Relaxed point defects in Al2SiN2C (Cmc21)

Each is one defect in a periodic cell, named by the atoms that it adds and removes. Nearby atoms may have rearranged, and its site needn't be the most stable one. Unless it was free, the lattice is the bulk crystal's, which may come from another functional.

N in place of one C atom (Al52C25N53Si26, charge +1), relaxed in r2SCAN:
156
Lattice="7.7298 -8.0352 -5.0223 7.7298 8.0352 -5.0223 12.3677 0 5.0223" pbc="T T T"
N 13.921 -0.886 -8.102
N 16.997 -0.886 -8.101
N 15.46 1.823 -8.099
Si 12.367 3.57 -7.578
Al 12.358 -1.792 -7.516
Al 15.458 -1.788 -7.521
Al 13.916 0.908 -7.489
Al 17.003 0.908 -7.486
C 10.825 -4.385 -5.717
C 13.927 -4.376 -5.737
C 12.366 3.648 -5.713
C 15.458 3.648 -5.712
C 9.269 3.651 -5.691
N 9.276 -1.83 -5.589
N 12.365 -1.826 -5.59
N 15.459 -1.839 -5.609
N 18.552 -1.827 -5.591
N 21.643 -1.829 -5.589
N 10.82 0.864 -5.589
N 13.913 0.859 -5.592
N 17.005 0.859 -5.589
N 20.099 0.864 -5.586
N 23.19 0.865 -5.588
N 10.825 6.208 -5.589
Si 9.274 -3.574 -5.068
Si 12.365 -3.567 -5.071
Si 15.459 -3.569 -5.058
Si 18.553 -3.567 -5.073
Si 10.828 4.469 -5.074
Si 13.913 4.462 -5.066
Al 7.731 -6.235 -5.009
Al 10.825 -6.236 -5.008
Al 7.729 -0.919 -4.979
Al 10.817 -0.911 -4.975
Al 13.91 -0.911 -4.977
Al 17.008 -0.912 -4.977
Al 20.1 -0.91 -4.975
Al 23.185 -0.908 -4.978
Al 9.275 1.786 -5.023
Al 12.368 1.796 -5.012
Al 15.458 1.796 -5.01
Al 18.552 1.798 -5.009
Al 21.644 1.801 -5.008
Al 9.287 7.129 -4.979
C 6.183 -3.653 -3.203
C 9.275 -3.652 -3.204
C 12.369 -3.652 -3.209
C 18.55 -3.652 -3.212
C 15.46 -3.648 -3.205
C 21.651 -3.649 -3.205
N 7.729 4.38 -3.213
C 10.8 4.395 -3.21
C 13.906 4.387 -3.202
C 17.008 4.385 -3.196
C 20.097 4.388 -3.197
N 10.819 -6.213 -3.076
N 13.914 -6.204 -3.081
N 17.006 -6.205 -3.081
N 7.731 -0.864 -3.079
N 10.817 -0.858 -3.077
N 13.914 -0.864 -3.081
N 17.002 -0.865 -3.081
N 20.097 -0.865 -3.078
N 23.189 -0.863 -3.078
N 12.361 1.832 -3.079
N 15.456 1.83 -3.077
N 18.55 1.831 -3.07
N 21.642 1.832 -3.069
N 24.738 1.823 -3.077
N 6.204 1.85 -3.086
N 9.255 1.85 -3.084
N 12.367 7.174 -3.079
Si 7.729 -4.465 -2.554
Si 10.82 -4.465 -2.557
Si 13.913 -4.463 -2.555
Si 17.007 -4.463 -2.556
Si 20.1 -4.463 -2.558
Si 6.163 3.558 -2.557
Si 9.295 3.559 -2.557
Si 12.363 3.572 -2.555
Si 15.457 3.572 -2.556
Si 18.554 3.572 -2.553
Si 21.64 3.573 -2.553
Al 12.369 -7.121 -2.463
Al 15.459 -7.122 -2.464
Al 6.185 -1.802 -2.499
Al 9.276 -1.802 -2.496
Al 12.366 -1.797 -2.498
Al 15.458 -1.796 -2.493
Al 18.55 -1.8 -2.501
Al 21.642 -1.798 -2.498
Al 4.64 0.913 -2.467
Al 7.73 0.898 -2.46
Al 10.82 0.913 -2.464
Al 13.911 0.911 -2.465
Al 17.001 0.91 -2.468
Al 20.096 0.907 -2.469
Al 23.19 0.912 -2.467
Al 10.83 6.244 -2.495
Al 13.914 6.24 -2.499
Al 17.004 6.24 -2.501
C 10.822 -4.386 -0.69
C 13.914 -4.384 -0.692
C 17.004 -4.386 -0.694
C 20.097 -4.387 -0.695
C 15.461 3.649 -0.691
C 18.557 3.649 -0.669
C 9.26 3.659 -0.715
C 12.365 3.652 -0.694
N 18.553 -7.174 -0.564
N 6.184 -1.83 -0.567
N 9.276 -1.829 -0.562
N 12.367 -1.827 -0.564
N 15.459 -1.828 -0.561
N 18.551 -1.831 -0.568
N 1.548 0.862 -0.564
N 4.643 0.868 -0.571
N 7.729 0.863 -0.569
N 10.817 0.868 -0.568
N 13.911 0.864 -0.566
N 17.005 0.863 -0.567
N 20.097 0.859 -0.568
N 17.004 6.207 -0.566
N 20.098 6.191 -0.53
Si 17 4.469 -0.051
Si 20.097 4.46 -0.072
Al 17.005 -6.236 0.012
Si 9.275 -3.575 -0.043
Si 12.368 -3.571 -0.045
Si 15.46 -3.572 -0.042
Si 18.551 -3.575 -0.045
Al 4.644 -0.908 0.044
Al 7.729 -0.914 0.048
Al 10.821 -0.91 0.048
Al 13.912 -0.91 0.049
Al 17.007 -0.914 0.045
Al 6.187 1.797 0.014
Al 9.272 1.796 0.014
Al 12.367 1.799 0.013
Al 15.458 1.797 0.01
Al 18.551 1.785 -0.002
Si 13.915 4.464 -0.045
Al 18.541 7.129 0.043
C 15.457 -3.651 1.826
C 17.027 4.395 1.813
N 7.729 -0.861 1.945
N 17.012 -0.858 1.944
N 12.371 1.829 1.945
N 15.467 1.832 1.944
N 10.825 -0.862 1.952
N 13.914 -0.864 1.953
Al 12.369 -1.797 2.526
Al 15.465 -1.795 2.521
Si 15.464 3.572 2.467
Al 10.824 0.915 2.557
Al 13.916 0.914 2.557

Si in place of one Al atom (Al51C26N52Si27, charge +1), relaxed in r2SCAN:
156
Lattice="7.7298 -8.0352 -5.0223 7.7298 8.0352 -5.0223 12.3677 0 5.0223" pbc="T T T"
N 13.914 -0.859 -8.108
N 17.004 -0.859 -8.106
Si 12.361 3.577 -7.577
Al 12.364 -1.798 -7.523
Al 15.459 -1.8 -7.519
Al 13.903 0.908 -7.5
Al 17.016 0.908 -7.5
C 10.823 -4.385 -5.717
C 13.913 -4.386 -5.715
C 15.458 3.636 -5.738
C 9.273 3.652 -5.718
C 12.361 3.655 -5.718
N 9.263 -1.848 -5.594
N 12.367 -1.829 -5.593
N 15.459 -1.829 -5.592
N 18.552 -1.827 -5.589
N 21.647 -1.827 -5.589
N 10.82 0.859 -5.592
N 13.922 0.87 -5.609
N 17 0.869 -5.609
N 20.103 0.865 -5.593
N 23.213 0.864 -5.592
N 10.811 6.225 -5.591
Si 9.291 -3.576 -5.064
Si 12.373 -3.569 -5.066
Si 15.46 -3.574 -5.067
Si 18.554 -3.572 -5.07
Si 10.814 4.468 -5.069
Si 13.911 4.462 -5.076
Si 7.728 -6.23 -5.015
Al 10.825 -6.218 -5.004
Al 7.73 -0.91 -4.977
Al 10.819 -0.917 -4.98
Al 13.914 -0.909 -4.982
Al 17.004 -0.91 -4.982
Al 20.099 -0.909 -4.981
Al 23.191 -0.911 -4.977
Al 9.275 1.799 -5.011
Al 12.365 1.799 -5.015
Al 15.461 1.798 -5.004
Al 18.555 1.8 -5.015
Al 21.65 1.8 -5.012
Al 9.262 7.118 -4.971
N 7.73 -6.208 -3.195
C 18.558 -3.652 -3.197
C 21.637 -3.652 -3.197
C 6.18 -3.647 -3.209
C 9.278 -3.648 -3.209
C 12.369 -3.648 -3.204
C 15.463 -3.649 -3.204
C 7.727 4.388 -3.204
C 10.821 4.39 -3.206
C 13.918 4.385 -3.213
C 17.004 4.387 -3.212
C 20.097 4.388 -3.206
N 10.821 -6.205 -3.083
N 13.916 -6.206 -3.079
N 17.012 -6.207 -3.072
N 7.729 -0.862 -3.08
N 10.821 -0.864 -3.082
N 13.915 -0.859 -3.085
N 17.008 -0.861 -3.083
N 20.098 -0.86 -3.083
N 23.187 -0.864 -3.079
N 6.18 1.83 -3.077
N 9.274 1.831 -3.078
N 12.369 1.829 -3.082
N 15.462 1.829 -3.079
N 18.551 1.829 -3.084
N 21.646 1.831 -3.08
N 24.737 1.831 -3.082
N 12.369 7.172 -3.079
Si 10.826 -4.459 -2.554
Si 13.916 -4.461 -2.557
Si 17.006 -4.461 -2.559
Si 20.098 -4.478 -2.574
Si 7.729 -4.438 -2.574
Si 6.182 3.574 -2.556
Si 9.275 3.574 -2.557
Si 12.369 3.575 -2.565
Si 15.461 3.574 -2.559
Si 18.551 3.573 -2.561
Si 21.642 3.574 -2.558
Al 12.373 -7.125 -2.467
Al 15.461 -7.126 -2.471
Al 6.183 -1.791 -2.501
Al 9.277 -1.79 -2.499
Al 12.37 -1.793 -2.501
Al 15.46 -1.794 -2.503
Al 18.554 -1.795 -2.509
Al 21.639 -1.796 -2.506
Al 4.636 0.911 -2.472
Al 7.728 0.915 -2.467
Al 10.82 0.912 -2.472
Al 13.916 0.913 -2.468
Al 17.009 0.912 -2.466
Al 20.098 0.914 -2.47
Al 23.185 0.91 -2.466
Al 10.825 6.236 -2.498
Al 13.915 6.235 -2.502
Al 17.003 6.238 -2.505
C 20.098 -4.48 -0.666
C 10.823 -4.384 -0.696
C 13.916 -4.385 -0.695
C 17.005 -4.384 -0.695
C 9.277 3.65 -0.691
C 12.37 3.654 -0.698
C 15.463 3.655 -0.693
C 18.55 3.651 -0.697
N 6.181 -1.829 -0.571
N 9.275 -1.83 -0.568
N 12.37 -1.826 -0.564
N 15.461 -1.828 -0.568
N 18.565 -1.848 -0.574
N 4.614 0.863 -0.57
N 7.723 0.863 -0.567
N 10.819 0.862 -0.571
N 13.917 0.866 -0.569
N 17.01 0.859 -0.567
N 20.098 0.861 -0.57
N 17.016 6.223 -0.57
N 20.097 6.21 -0.569
N 18.643 -7.115 -0.54
N 1.452 0.92 -0.54
Si 9.276 -3.575 -0.053
Al 17.001 -6.216 0.02
Si 12.37 -3.572 -0.046
Si 15.456 -3.568 -0.046
Si 18.537 -3.577 -0.042
Al 4.637 -0.913 0.048
Al 7.727 -0.912 0.043
Al 10.822 -0.911 0.045
Al 13.916 -0.907 0.046
Al 17.01 -0.916 0.04
Al 6.177 1.798 0.01
Al 9.272 1.797 0.007
Al 12.367 1.799 -0.012
Al 15.464 1.798 0.007
Al 18.553 1.799 0.011
Si 13.914 4.465 -0.047
Si 17.009 4.467 -0.046
Si 20.095 4.458 -0.046
Al 18.564 7.118 0.049
C 15.459 -3.645 1.817
C 17.003 4.388 1.817
N 7.73 -0.863 1.942
N 17.007 -0.863 1.939
N 12.367 1.829 1.924
N 15.453 1.829 1.95
N 10.823 -0.855 1.954
N 13.913 -0.854 1.955
Al 12.368 -1.801 2.521
Al 15.461 -1.794 2.52
Al 10.832 0.921 2.532
Al 13.902 0.922 2.532
Si 15.46 3.575 2.463

C in place of one N atom (Al52C27N51Si26, charge -1), relaxed in r2SCAN:
156
Lattice="7.7298 -8.0352 -5.0223 7.7298 8.0352 -5.0223 12.3677 0 5.0223" pbc="T T T"
N 13.892 -0.891 -8.101
N 17.029 -0.89 -8.102
C 15.46 1.82 -8.085
Si 12.376 3.571 -7.588
Al 12.361 -1.806 -7.524
Al 15.461 -1.785 -7.531
Al 13.913 0.905 -7.486
Al 17.007 0.904 -7.486
C 10.819 -4.39 -5.721
C 13.914 -4.385 -5.721
C 12.372 3.65 -5.719
C 9.277 3.651 -5.719
C 15.461 3.684 -5.699
N 9.273 -1.825 -5.596
N 12.361 -1.834 -5.59
N 15.461 -1.827 -5.591
N 18.558 -1.835 -5.591
N 21.646 -1.829 -5.593
N 13.889 0.848 -5.566
N 17.033 0.848 -5.565
N 10.814 0.864 -5.591
N 20.107 0.862 -5.591
N 23.191 0.863 -5.594
N 10.825 6.206 -5.597
Si 9.271 -3.575 -5.063
Si 12.363 -3.577 -5.07
Si 15.46 -3.569 -5.075
Si 18.554 -3.575 -5.071
Al 15.461 1.799 -5.072
Si 10.828 4.463 -5.075
Si 13.918 4.47 -5.07
Al 7.732 -6.248 -4.992
Al 10.81 -6.243 -5.006
Al 7.729 -0.912 -4.98
Al 10.818 -0.911 -4.981
Al 13.909 -0.915 -4.977
Al 17.011 -0.914 -4.978
Al 20.099 -0.912 -4.981
Al 23.192 -0.91 -4.979
Al 9.273 1.799 -5.015
Al 12.366 1.797 -5.014
Al 18.555 1.797 -5.013
Al 21.648 1.798 -5.013
Al 9.279 7.13 -4.975
C 12.37 -3.65 -3.208
C 15.461 -3.652 -3.211
C 18.55 -3.65 -3.211
C 6.173 -3.617 -3.205
C 9.288 -3.618 -3.205
C 21.645 -3.649 -3.212
C 7.731 4.388 -3.209
C 10.826 4.38 -3.21
C 13.913 4.39 -3.204
C 17.009 4.39 -3.203
C 20.097 4.388 -3.208
N 10.851 -6.21 -3.078
N 13.924 -6.207 -3.082
N 17.007 -6.206 -3.09
N 7.73 -0.855 -3.082
N 10.829 -0.852 -3.083
N 13.917 -0.871 -3.077
N 17.006 -0.87 -3.078
N 20.095 -0.863 -3.083
N 23.183 -0.865 -3.081
N 6.182 1.83 -3.085
N 9.275 1.831 -3.083
N 12.367 1.832 -3.079
N 15.461 1.831 -3.101
N 18.555 1.832 -3.078
N 21.636 1.83 -3.081
N 24.707 1.826 -3.079
N 12.375 7.171 -3.08
Si 7.731 -4.478 -2.56
Si 10.814 -4.466 -2.566
Si 13.914 -4.463 -2.562
Si 17.007 -4.464 -2.56
Si 20.098 -4.461 -2.56
Si 6.185 3.575 -2.563
Si 9.276 3.576 -2.563
Si 12.37 3.573 -2.562
Si 15.461 3.569 -2.569
Si 18.552 3.575 -2.56
Si 21.643 3.575 -2.561
Al 12.376 -7.122 -2.468
Al 15.467 -7.123 -2.468
Al 6.178 -1.79 -2.504
Al 9.28 -1.791 -2.505
Al 12.367 -1.8 -2.506
Al 15.461 -1.803 -2.502
Al 18.551 -1.802 -2.501
Al 21.64 -1.799 -2.502
Al 4.633 0.918 -2.469
Al 7.728 0.915 -2.472
Al 10.824 0.917 -2.472
Al 13.919 0.912 -2.488
Al 17.002 0.913 -2.487
Al 20.095 0.912 -2.47
Al 23.183 0.913 -2.469
Al 10.829 6.229 -2.503
Al 13.919 6.238 -2.503
Al 17.01 6.239 -2.503
C 10.82 -4.385 -0.696
C 13.913 -4.386 -0.697
C 17.006 -4.388 -0.697
C 20.097 -4.38 -0.71
C 12.368 3.649 -0.7
C 15.46 3.648 -0.701
C 9.277 3.651 -0.7
C 18.554 3.651 -0.695
N 18.54 -7.183 -0.602
N 6.182 -1.817 -0.569
N 9.28 -1.817 -0.571
N 12.367 -1.829 -0.575
N 15.461 -1.83 -0.571
N 18.551 -1.825 -0.573
N 1.56 0.851 -0.602
N 4.639 0.867 -0.572
N 7.731 0.87 -0.574
N 10.823 0.867 -0.575
N 13.914 0.862 -0.583
N 17.005 0.865 -0.581
N 20.096 0.865 -0.571
N 17.005 6.205 -0.572
N 20.099 6.21 -0.572
Si 12.364 -3.573 -0.051
Si 13.914 4.461 -0.052
Si 17.005 4.463 -0.052
Al 17.019 -6.243 0.016
Si 9.274 -3.565 -0.047
Si 15.461 -3.575 -0.048
Si 18.556 -3.574 -0.041
Al 4.637 -0.907 0.042
Al 7.731 -0.907 0.038
Al 10.824 -0.909 0.037
Al 13.914 -0.913 0.032
Al 17.007 -0.91 0.038
Al 6.182 1.799 0.009
Al 9.277 1.801 0.005
Al 12.371 1.799 0.003
Al 15.459 1.797 -0.001
Al 18.548 1.799 0.003
Si 20.099 4.468 -0.049
Al 18.551 7.132 0.049
C 15.457 -3.648 1.814
C 17.002 4.379 1.812
N 7.734 -0.862 1.939
N 10.825 -0.865 1.931
N 13.913 -0.866 1.926
N 17 -0.85 1.936
N 12.37 1.829 1.93
N 15.459 1.83 1.929
Al 12.369 -1.795 2.518
Al 15.46 -1.796 2.515
Al 10.824 0.91 2.545
Al 13.916 0.908 2.544
Si 15.457 3.57 2.46

Al in place of one Si atom (Al53C26N52Si25, charge -1), relaxed in r2SCAN:
156
Lattice="7.7298 -8.0352 -5.0223 7.7298 8.0352 -5.0223 12.3677 0 5.0223" pbc="T T T"
N 13.913 -0.859 -8.099
N 17.009 -0.859 -8.101
N 15.461 1.828 -8.101
Si 12.372 3.576 -7.576
Al 12.373 -1.803 -7.527
Al 15.461 -1.808 -7.524
Al 13.913 0.91 -7.489
Al 17.006 0.908 -7.491
C 10.823 -4.382 -5.714
C 13.904 -4.397 -5.696
C 9.36 3.599 -5.742
C 15.467 3.649 -5.719
C 12.393 3.654 -5.715
N 9.277 -1.829 -5.588
N 12.373 -1.834 -5.588
N 15.46 -1.825 -5.578
N 18.55 -1.83 -5.588
N 21.639 -1.827 -5.588
N 10.833 0.845 -5.587
N 13.918 0.864 -5.588
N 17.006 0.863 -5.593
N 20.095 0.861 -5.595
N 23.189 0.862 -5.589
N 10.825 6.207 -5.589
Si 9.278 -3.573 -5.068
Si 12.37 -3.576 -5.062
Si 15.458 -3.576 -5.072
Si 18.548 -3.576 -5.063
Si 10.827 4.447 -5.075
Si 13.924 4.464 -5.069
Al 7.73 -6.239 -5.013
Al 10.827 -6.232 -5.011
Al 7.731 -0.907 -4.979
Al 10.829 -0.918 -4.977
Al 13.916 -0.911 -4.977
Al 17.004 -0.911 -4.978
Al 20.094 -0.911 -4.978
Al 23.192 -0.916 -4.977
Al 9.286 1.804 -5.013
Al 12.368 1.801 -5.015
Al 15.463 1.8 -5.01
Al 18.552 1.797 -5.012
Al 21.641 1.794 -5.012
Al 9.267 7.131 -4.986
C 15.458 -3.65 -3.201
C 6.19 -3.648 -3.208
C 9.279 -3.65 -3.204
C 12.366 -3.647 -3.199
C 18.554 -3.647 -3.198
C 21.642 -3.649 -3.203
C 10.821 4.383 -3.203
C 13.911 4.388 -3.206
C 16.997 4.389 -3.214
C 20.098 4.382 -3.191
N 10.824 -6.204 -3.077
N 13.914 -6.209 -3.073
N 17.005 -6.207 -3.075
N 7.732 -0.865 -3.08
N 10.824 -0.867 -3.078
N 13.912 -0.862 -3.076
N 17.007 -0.863 -3.079
N 20.098 -0.864 -3.079
N 23.19 -0.865 -3.078
N 6.183 1.823 -3.072
N 9.278 1.824 -3.073
N 12.368 1.829 -3.079
N 15.461 1.829 -3.076
N 18.552 1.819 -3.092
N 21.644 1.819 -3.091
N 24.734 1.83 -3.075
C 7.73 4.383 -3.118
N 12.368 7.171 -3.08
Si 7.733 -4.464 -2.558
Si 10.824 -4.461 -2.551
Si 13.912 -4.462 -2.553
Si 17.006 -4.462 -2.557
Si 20.099 -4.462 -2.554
Si 12.362 3.575 -2.557
Si 15.455 3.576 -2.554
Al 12.367 -7.127 -2.467
Al 15.461 -7.125 -2.463
Al 6.185 -1.798 -2.5
Al 9.276 -1.797 -2.501
Al 12.368 -1.799 -2.494
Al 15.46 -1.798 -2.503
Al 18.552 -1.796 -2.498
Al 21.645 -1.797 -2.5
Al 4.641 0.912 -2.466
Al 7.731 0.915 -2.469
Al 10.82 0.913 -2.469
Al 13.913 0.914 -2.467
Al 17.01 0.913 -2.461
Al 20.098 0.916 -2.467
Al 23.187 0.911 -2.462
Si 6.195 3.577 -2.545
Si 9.265 3.577 -2.545
Si 18.536 3.565 -2.544
Si 21.66 3.565 -2.544
Al 10.817 6.232 -2.505
Al 13.913 6.237 -2.499
Al 17.009 6.235 -2.496
C 10.824 -4.385 -0.69
C 13.914 -4.387 -0.69
C 17.006 -4.382 -0.694
C 20.1 -4.385 -0.691
C 9.283 3.64 -0.673
C 12.36 3.649 -0.691
C 18.469 3.599 -0.72
C 15.435 3.652 -0.691
N 18.54 -7.154 -0.565
N 6.19 -1.826 -0.567
N 9.277 -1.828 -0.572
N 12.369 -1.83 -0.563
N 15.458 -1.83 -0.572
N 18.552 -1.828 -0.566
N 16.997 0.846 -0.565
N 1.558 0.881 -0.567
N 4.639 0.861 -0.564
N 7.732 0.862 -0.566
N 10.824 0.861 -0.569
N 13.911 0.864 -0.57
N 20.1 0.861 -0.569
N 17.002 6.207 -0.567
N 20.098 6.305 -0.599
Si 17.001 4.446 -0.053
Al 20.098 4.468 -0.058
Al 17 -6.231 0.015
Si 9.277 -3.572 -0.046
Si 12.369 -3.575 -0.031
Si 15.461 -3.572 -0.047
Si 18.553 -3.572 -0.048
Al 4.635 -0.917 0.042
Al 7.733 -0.91 0.045
Al 10.822 -0.912 0.045
Al 13.915 -0.91 0.044
Al 17.002 -0.917 0.048
Al 6.185 1.794 0.015
Al 9.279 1.796 0.014
Al 12.367 1.798 0.012
Al 15.461 1.799 0.009
Al 18.545 1.803 0.01
Si 13.904 4.462 -0.046
Al 18.56 7.131 0.038
C 15.469 -3.646 1.809
C 17.007 4.383 1.819
N 7.729 -0.863 1.944
N 10.816 -0.858 1.935
N 13.921 -0.858 1.934
N 17.007 -0.866 1.946
N 12.368 1.829 1.946
N 15.462 1.83 1.943
Al 12.368 -1.787 2.537
Al 15.457 -1.801 2.526
Si 15.465 3.576 2.465
Al 10.82 0.91 2.561
Al 13.918 0.912 2.558
